Relaxed surfaces of LiAu7 (I4/mmm)

Miller indices refer to the conventional cell with roughly a = 4.0 Å, c = 16.4 Å. A slab's termination, or an adsorbate's site, needn't be the most stable one. Unless it was free, the lattice is the bulk crystal's, which may come from another functional.

A (001) slab (7 Au and 1 Li atoms), relaxed in RPBE with the first 4 atoms held:
8
Lattice="4.0939 0 0 0 4.0939 0 0 0 20.622" pbc="T T F"
Au 2.047 0 5.904
Au 0 2.047 5.904
Li 0 0 7.927
Au 2.047 2.047 7.927
Au 2.047 0 9.994
Au 0 2.047 9.994
Au 0 0 12.233
Au 2.047 2.047 12.164

A (001) slab with H added as an adsorbate (14 Au, 1 H and 2 Li atoms), relaxed in RPBE with the first 8 atoms held:
17
Lattice="4.0939 4.0939 0 -4.0939 4.0939 0 0 0 20.622" pbc="T T F"
Au 0 2.047 5.904
Au -2.047 4.094 5.904
Au 2.047 4.094 5.904
Au 0 6.141 5.904
Li 0 0 7.927
Au -2.047 2.047 7.927
Au 2.047 2.047 7.927
Li 0 4.094 7.927
Au -0.038 2.002 9.965
Au -2.092 4.056 9.965
Au 1.99 4.063 10.017
Au -0.031 6.084 10.017
Au 1.98 1.98 12.13
Au 4.023 4.023 12.204
Au -0.056 4.038 12.338
Au 1.927 6.021 12.264
H -1.141 2.953 13.257

A (001) slab with H added as an adsorbate (14 Au, 1 H and 2 Li atoms), relaxed in RPBE with the first 8 atoms held:
17
Lattice="4.0939 4.0939 0 -4.0939 4.0939 0 0 0 20.622" pbc="T T F"
Au 0 0 5.889
Au 0 4.094 5.889
Au -2.047 2.047 5.958
Au 2.047 2.047 5.958
Au 0 2.047 8.128
Au -2.047 4.094 8.128
Au 2.047 4.094 8.128
Au 0 6.141 8.128
Au -2.004 2.004 10.185
Au 2.041 2.053 10.205
Li -4.043 4.043 10.233
Li 0.033 4.061 10.221
Au -1.932 4.002 12.211
Au 0.092 6.026 12.211
Au 0.148 1.961 12.344
Au 2.133 3.946 12.344
H -0.995 0.995 13.297

A (001) slab with H added as an adsorbate (14 Au, 1 H and 2 Li atoms), relaxed in RPBE with the first 8 atoms held:
17
Lattice="4.0939 4.0939 0 -4.0939 4.0939 0 0 0 20.622" pbc="T T F"
Au 0 2.047 5.904
Au -2.047 4.094 5.904
Au 2.047 4.094 5.904
Au 0 6.141 5.904
Li 0 0 7.927
Au -2.047 2.047 7.927
Au 2.047 2.047 7.927
Li 0 4.094 7.927
Au 0.012 2.047 9.989
Au -2.047 4.106 9.989
Au 2.047 4.082 9.989
Au -0.012 6.141 9.989
Au -2.047 2.047 12.106
Au 0 0 12.2
Au 0 4.094 12.2
Au 2.047 2.047 12.308
H 2.047 2.047 13.903

A (001) slab with O added as an adsorbate (14 Au, 2 Li and 1 O atoms), relaxed in RPBE with the first 8 atoms held:
17
Lattice="4.0939 4.0939 0 -4.0939 4.0939 0 0 0 20.622" pbc="T T F"
Au 0 2.047 5.904
Au -2.047 4.094 5.904
Au 2.047 4.094 5.904
Au 0 6.141 5.904
Li 0 0 7.927
Au -2.047 2.047 7.927
Au 2.047 2.047 7.927
Li 0 4.094 7.927
Au 0 1.945 9.865
Au 0 6.04 9.893
Au -2.026 3.996 10.117
Au 2.026 3.996 10.117
Au -1.58 1.769 12.302
Au 1.58 1.769 12.302
Au 0 7.517 12.285
Au 0 4.711 12.43
O 0 2.799 13.355

A (001) slab with O added as an adsorbate (14 Au, 2 Li and 1 O atoms), relaxed in RPBE with the first 8 atoms held:
17
Lattice="4.0939 4.0939 0 -4.0939 4.0939 0 0 0 20.622" pbc="T T F"
Au 0 0 5.889
Au 0 4.094 5.889
Au -2.047 2.047 5.958
Au 2.047 2.047 5.958
Au 0 2.047 8.128
Au -2.047 4.094 8.128
Au 2.047 4.094 8.128
Au 0 6.141 8.128
Au 2.045 2.047 10.12
Li -0.022 0.027 10.215
Li -0.022 4.066 10.215
Au 2.027 6.141 10.214
Au 1.991 4.024 12.24
Au -2.103 4.164 12.24
Au 0.023 6.141 12.154
Au -0.248 2.047 12.287
O 1.574 2.047 13.34

A (001) slab (14 Au and 2 Li atoms), relaxed in RPBE with the first 8 atoms held:
16
Lattice="4.0939 4.0939 0 -4.0939 4.0939 0 0 0 20.622" pbc="T T F"
Au 0 2.047 5.904
Au -2.047 4.094 5.904
Au 2.047 4.094 5.904
Au 0 6.141 5.904
Li 0 0 7.927
Au -2.047 2.047 7.927
Au 2.047 2.047 7.927
Li 0 4.094 7.927
Au 0 2.047 9.993
Au -2.047 4.094 9.995
Au 2.047 4.094 9.995
Au 0 6.141 9.996
Au -2.037 2.048 12.164
Au 2.037 2.048 12.164
Au 0 4.105 12.24
Au 0 8.178 12.24
